Relaxed structures: Fm-3m LiF(100) on Fm-3m BaO(100)

10 cells of LiF(100) on 5 of BaO(100), with [021] along [01-3]; the film is strained by −1.7% and −1.7% in the plane and +1.4% along its normal. The learned potential PET-MAD placed the film on the substrate, for up to three pairs of terminations. DFT then relaxed up to 6 Å on each side of the interface, with the rest of the substrate held and the rest of the film rigid, and the same atoms of each slab alone.

The interface (35 Ba, 90 F, 90 Li and 35 O atoms), relaxed in r2SCAN+rVV10:
250
Lattice="3.9007 7.8013 0 -7.8013 3.9007 0 0 0 50.4" pbc="T T F"
Ba -3.901 3.9 7.418
Ba 0 3.9 7.418
Ba -3.901 7.8 7.418
Ba -0.001 7.8 7.418
Ba 3.9 7.8 7.418
O -1.955 1.942 7.556
O -5.856 5.843 7.556
O -1.955 5.843 7.556
O 1.946 5.843 7.556
O -1.955 9.743 7.556
O -0.007 0.004 10.089
Ba -1.947 1.954 10.148
O -3.908 3.905 10.089
O -0.007 3.905 10.089
Ba -5.848 5.855 10.148
Ba -1.947 5.855 10.148
Ba 1.953 5.855 10.148
O -3.908 7.806 10.089
O -0.007 7.806 10.089
Ba -1.947 9.755 10.148
Ba 0 0 12.928
O -1.95 1.95 12.928
Ba -3.901 3.901 12.928
Ba 0 3.901 12.928
O -5.851 5.851 12.928
O -1.95 5.851 12.928
O 1.95 5.851 12.928
Ba -3.901 7.801 12.928
Ba 0 7.801 12.928
O -1.95 9.752 12.928
O 0 0 15.686
Ba -1.95 1.95 15.686
O -3.901 3.901 15.686
O 0 3.901 15.686
Ba -5.851 5.851 15.686
Ba -1.95 5.851 15.686
Ba 1.95 5.851 15.686
O -3.901 7.801 15.686
O 0 7.801 15.686
Ba -1.95 9.752 15.686
Ba 0 0 18.444
O -1.95 1.95 18.444
Ba -3.901 3.901 18.444
Ba 0 3.901 18.444
O -5.851 5.851 18.444
O -1.95 5.851 18.444
O 1.95 5.851 18.444
Ba -3.901 7.801 18.444
Ba 0 7.801 18.444
O -1.95 9.752 18.444
Ba -1.946 1.947 21.174
O -7.766 3.906 21.224
O -3.931 3.896 21.221
Ba 1.936 5.833 21.195
Ba -5.845 5.856 21.244
Ba -1.93 5.861 21.194
Ba -1.953 9.743 21.245
O 0.023 3.878 21.282
O -3.898 7.8 21.274
O -0.019 7.824 21.289
O -1.931 1.962 23.766
O 1.948 5.834 23.77
O -1.931 5.881 23.772
Ba -3.813 3.889 23.88
Ba 3.82 7.81 23.886
Ba -0.013 3.92 24.012
O -5.823 5.797 24.044
Ba -3.899 7.799 23.994
Ba 0.017 7.768 24.006
O -1.955 9.817 24.041
Li -5.76 5.491 25.993
Li -2.016 10.11 25.982
F -4.41 3.684 26.59
F -7.265 4.14 26.594
F -4.071 6.491 26.698
F -3.7 9.132 26.693
F 0.93 3.02 26.754
F -1.721 3.376 26.808
F 1.752 8.345 26.812
F -0.9 8.701 26.75
Li -0.618 1.775 26.862
Li -3.253 2.143 26.857
Li -2.893 4.948 26.875
Li 2.926 6.772 26.882
F 1.346 5.654 26.961
F -1.313 6.068 26.958
Li -2.477 7.6 26.969
Li -5.295 8.02 26.969
Li -0.205 4.539 27.092
Li 0.239 7.184 27.091
Li -4.546 3.728 28.688
Li -7.126 4.093 28.691
F -0.569 1.759 28.821
F -3.302 2.162 28.818
F -2.937 4.885 28.838
F 2.968 6.836 28.84
Li 1.005 2.881 28.864
Li -1.766 3.324 28.893
F -0.184 4.482 28.945
F -5.647 5.275 28.888
Li 1.402 5.661 28.942
Li -1.372 6.061 28.941
Li -4.127 6.411 28.851
F 0.215 7.24 28.945
F -2.53 7.624 28.868
F -5.24 7.999 28.869
Li 1.795 8.399 28.893
Li -0.976 8.842 28.866
Li -3.645 9.21 28.855
F -2.124 10.347 28.889
Li -0.554 1.754 30.893
Li -3.317 2.168 30.894
F 0.991 2.933 30.895
F -1.746 3.318 30.884
F -4.465 3.713 30.902
F -7.206 4.108 30.902
Li -0.18 4.484 30.915
Li -2.939 4.875 30.896
Li -5.644 5.253 30.875
F 1.391 5.669 30.901
F -1.36 6.053 30.9
F -4.078 6.446 30.89
Li 2.968 6.847 30.897
Li 0.209 7.237 30.915
Li -2.529 7.625 30.904
Li -5.243 7.996 30.904
F 1.777 8.404 30.884
F -0.96 8.789 30.895
F -3.692 9.176 30.891
Li -2.127 10.37 30.873
F -0.57 1.765 32.912
F -3.3 2.155 32.912
Li 0.99 2.935 32.912
Li -1.74 3.325 32.912
Li -4.471 3.716 32.912
Li -7.201 4.106 32.912
F -0.18 4.496 32.912
F -2.91 4.886 32.912
F -5.641 5.276 32.912
Li 1.38 5.666 32.912
Li -1.35 6.056 32.912
Li -4.08 6.446 32.912
F 2.941 6.836 32.912
F 0.21 7.226 32.912
F -2.52 7.616 32.912
F -5.251 8.006 32.912
Li 1.771 8.396 32.912
Li -0.96 8.786 32.912
Li -3.69 9.177 32.912
F -2.13 10.347 32.912
Li -0.57 1.765 34.923
Li -3.3 2.155 34.923
F 0.99 2.935 34.923
F -1.74 3.325 34.923
F -4.471 3.716 34.923
F -7.201 4.106 34.923
Li -0.18 4.496 34.923
Li -2.91 4.886 34.923
Li -5.641 5.276 34.923
F 1.38 5.666 34.923
F -1.35 6.056 34.923
F -4.08 6.446 34.923
Li 2.941 6.836 34.923
Li 0.21 7.226 34.923
Li -2.52 7.616 34.923
Li -5.251 8.006 34.923
F 1.771 8.396 34.923
F -0.96 8.786 34.923
F -3.69 9.177 34.923
Li -2.13 10.347 34.923
F -0.57 1.765 36.933
F -3.3 2.155 36.933
Li 0.99 2.935 36.933
Li -1.74 3.325 36.933
Li -4.471 3.716 36.933
Li -7.201 4.106 36.933
F -0.18 4.496 36.933
F -2.91 4.886 36.933
F -5.641 5.276 36.933
Li 1.38 5.666 36.933
Li -1.35 6.056 36.933
Li -4.08 6.446 36.933
F 2.941 6.836 36.933
F 0.21 7.226 36.933
F -2.52 7.616 36.933
F -5.251 8.006 36.933
Li 1.771 8.396 36.933
Li -0.96 8.786 36.933
Li -3.69 9.177 36.933
F -2.13 10.347 36.933
Li -0.57 1.765 38.943
Li -3.3 2.155 38.943
F 0.99 2.935 38.943
F -1.74 3.325 38.943
F -4.471 3.716 38.943
F -7.201 4.106 38.943
Li -0.18 4.496 38.943
Li -2.91 4.886 38.943
Li -5.641 5.276 38.943
F 1.38 5.666 38.943
F -1.35 6.056 38.943
F -4.08 6.446 38.943
Li 2.941 6.836 38.943
Li 0.21 7.226 38.943
Li -2.52 7.616 38.943
Li -5.251 8.006 38.943
F 1.771 8.396 38.943
F -0.96 8.786 38.943
F -3.69 9.177 38.943
Li -2.13 10.347 38.943
F -0.567 1.765 40.957
F -3.298 2.155 40.957
Li 0.994 2.936 40.966
Li -1.737 3.326 40.966
Li -4.467 3.716 40.966
Li -7.198 4.106 40.966
F -0.177 4.496 40.957
F -2.908 4.886 40.957
F -5.638 5.276 40.957
Li 1.384 5.667 40.966
Li -1.347 6.057 40.966
Li -4.077 6.447 40.966
F 2.943 6.836 40.957
F 0.213 7.226 40.957
F -2.517 7.616 40.957
F -5.248 8.006 40.957
Li 1.774 8.397 40.966
Li -0.957 8.787 40.966
Li -3.687 9.177 40.966
F -2.127 10.347 40.957
Li -0.568 1.764 42.922
Li -3.298 2.154 42.922
Li -0.178 4.494 42.922
Li -2.908 4.884 42.922
Li -5.639 5.274 42.922
Li 2.943 6.835 42.922
Li 0.212 7.225 42.922
Li -2.518 7.615 42.922
Li -5.249 8.005 42.922
Li -2.128 10.345 42.922
F 0.995 2.936 43.004
F -1.736 3.325 43.004
F -4.466 3.716 43.004
F -7.197 4.106 43.004
F 1.385 5.666 43.004
F -1.346 6.056 43.004
F -4.076 6.446 43.004
F 1.775 8.396 43.004
F -0.956 8.787 43.004
F -3.686 9.177 43.004

The strained slab of Fm-3m LiF(100) alone (90 F and 90 Li atoms), relaxed in r2SCAN+rVV10:
180
Lattice="3.9007 7.8013 0 -7.8013 3.9007 0 0 0 30.24" pbc="T T F"
Li -0.568 1.763 7.109
Li -3.298 2.154 7.11
F 0.992 2.934 7.051
F -1.738 3.323 7.051
F -4.468 3.714 7.051
F -7.199 4.104 7.051
Li -0.178 4.494 7.109
Li -2.908 4.884 7.109
Li -5.638 5.274 7.11
F 1.382 5.664 7.051
F -1.348 6.054 7.051
F -4.078 6.444 7.051
Li 2.943 6.834 7.11
Li 0.212 7.224 7.11
Li -2.519 7.614 7.11
Li -5.249 8.005 7.109
F 1.772 8.394 7.051
F -0.959 8.785 7.052
F -3.689 9.175 7.051
Li -2.128 10.345 7.11
F -0.568 1.764 9.086
F -3.298 2.154 9.086
Li 0.992 2.934 9.076
Li -1.738 3.324 9.076
Li -4.469 3.714 9.076
Li -7.2 4.104 9.075
F -0.178 4.494 9.086
F -2.908 4.884 9.086
F -5.639 5.275 9.086
Li 1.382 5.664 9.075
Li -1.348 6.054 9.076
Li -4.079 6.445 9.076
F 2.943 6.835 9.086
F 0.212 7.225 9.086
F -2.519 7.615 9.086
F -5.249 8.005 9.086
Li 1.772 8.395 9.075
Li -0.959 8.785 9.071
Li -3.689 9.175 9.075
F -2.128 10.345 9.086
Li -0.57 1.764 11.099
Li -3.3 2.154 11.098
F 0.992 2.935 11.098
F -1.739 3.325 11.098
F -4.469 3.715 11.098
F -7.2 4.105 11.098
Li -0.179 4.495 11.099
Li -2.91 4.885 11.099
Li -5.641 5.275 11.099
F 1.382 5.665 11.098
F -1.349 6.055 11.098
F -4.079 6.445 11.098
Li 2.941 6.835 11.098
Li 0.211 7.226 11.098
Li -2.519 7.616 11.098
Li -5.25 8.005 11.099
F 1.772 8.395 11.098
F -0.959 8.786 11.098
F -3.689 9.176 11.098
Li -2.129 10.346 11.098
F -0.57 1.765 13.111
F -3.3 2.155 13.111
Li 0.991 2.935 13.111
Li -1.74 3.325 13.111
Li -4.47 3.715 13.111
Li -7.201 4.105 13.111
F -0.179 4.495 13.111
F -2.91 4.886 13.111
F -5.64 5.276 13.111
Li 1.381 5.666 13.111
Li -1.35 6.056 13.111
Li -4.08 6.446 13.111
F 2.941 6.836 13.111
F 0.211 7.226 13.111
F -2.52 7.616 13.111
F -5.25 8.006 13.111
Li 1.771 8.396 13.111
Li -0.96 8.786 13.111
Li -3.69 9.176 13.111
F -2.13 10.347 13.111
Li -0.57 1.765 15.121
Li -3.3 2.155 15.121
F 0.991 2.935 15.121
F -1.74 3.325 15.121
F -4.47 3.715 15.121
F -7.201 4.105 15.121
Li -0.179 4.495 15.121
Li -2.91 4.886 15.121
Li -5.64 5.276 15.121
F 1.381 5.666 15.121
F -1.35 6.056 15.121
F -4.08 6.446 15.121
Li 2.941 6.836 15.121
Li 0.211 7.226 15.121
Li -2.52 7.616 15.121
Li -5.25 8.006 15.121
F 1.771 8.396 15.121
F -0.96 8.786 15.121
F -3.69 9.176 15.121
Li -2.13 10.347 15.121
F -0.57 1.765 17.132
F -3.3 2.155 17.132
Li 0.991 2.935 17.132
Li -1.74 3.325 17.132
Li -4.47 3.715 17.132
Li -7.201 4.105 17.132
F -0.179 4.495 17.132
F -2.91 4.886 17.132
F -5.64 5.276 17.132
Li 1.381 5.666 17.132
Li -1.35 6.056 17.132
Li -4.08 6.446 17.132
F 2.941 6.836 17.132
F 0.211 7.226 17.132
F -2.52 7.616 17.132
F -5.25 8.006 17.132
Li 1.771 8.396 17.132
Li -0.96 8.786 17.132
Li -3.69 9.176 17.132
F -2.13 10.347 17.132
Li -0.57 1.765 19.142
Li -3.3 2.155 19.142
F 0.991 2.935 19.142
F -1.74 3.325 19.142
F -4.47 3.715 19.142
F -7.201 4.105 19.142
Li -0.179 4.495 19.142
Li -2.91 4.886 19.142
Li -5.64 5.276 19.142
F 1.381 5.666 19.142
F -1.35 6.056 19.142
F -4.08 6.446 19.142
Li 2.941 6.836 19.142
Li 0.211 7.226 19.142
Li -2.52 7.616 19.142
Li -5.25 8.006 19.142
F 1.771 8.396 19.142
F -0.96 8.786 19.142
F -3.69 9.176 19.142
Li -2.13 10.347 19.142
F -0.567 1.765 21.156
F -3.297 2.155 21.156
Li 0.994 2.936 21.164
Li -1.736 3.326 21.164
Li -4.467 3.716 21.164
Li -7.197 4.106 21.164
F -0.177 4.495 21.156
F -2.907 4.885 21.156
F -5.638 5.276 21.156
Li 1.384 5.667 21.164
Li -1.346 6.057 21.164
Li -4.077 6.447 21.164
F 2.944 6.836 21.156
F 0.213 7.226 21.156
F -2.517 7.616 21.156
F -5.247 8.006 21.156
Li 1.774 8.397 21.164
Li -0.956 8.787 21.164
Li -3.687 9.177 21.164
F -2.127 10.346 21.156
Li -0.567 1.764 23.121
Li -3.298 2.154 23.121
Li -0.177 4.494 23.121
Li -2.908 4.884 23.121
Li -5.638 5.274 23.121
Li 2.943 6.834 23.121
Li 0.213 7.224 23.121
Li -2.518 7.615 23.121
Li -5.248 8.005 23.121
Li -2.128 10.345 23.121
F 0.995 2.935 23.203
F -1.735 3.325 23.203
F -4.466 3.715 23.203
F -7.196 4.106 23.203
F 1.385 5.666 23.203
F -1.345 6.056 23.203
F -4.076 6.446 23.203
F 1.775 8.396 23.203
F -0.955 8.786 23.203
F -3.686 9.176 23.203
